Relaxed surfaces of Sr2PtGa (Amm2)

Miller indices refer to the conventional cell with roughly a = 4.3 Å, b = 4.5 Å, c = 11.3 Å. A slab's termination, or an adsorbate's site, needn't be the most stable one. Unless it was free, the lattice is the bulk crystal's, which may come from another functional.

A (001) slab (3 Ga, 3 Pt and 6 Sr atoms), relaxed in r2SCAN+rVV10 with the first 4 atoms held:
12
Lattice="4.3883 0 0 0 4.6428 0 0 0 29.8139" pbc="T T F"
Sr 2.194 2.321 13.291
Pt 0 0 14.276
Ga 2.194 0 15.48
Sr 0 2.321 16.523
Sr 2.194 0 7.596
Pt 0 2.321 8.73
Ga 2.194 2.321 9.87
Sr 0 0 10.893
Sr 2.194 0 18.893
Pt 0 2.321 19.922
Ga 2.194 2.321 21.109
Sr 0 0 22.106
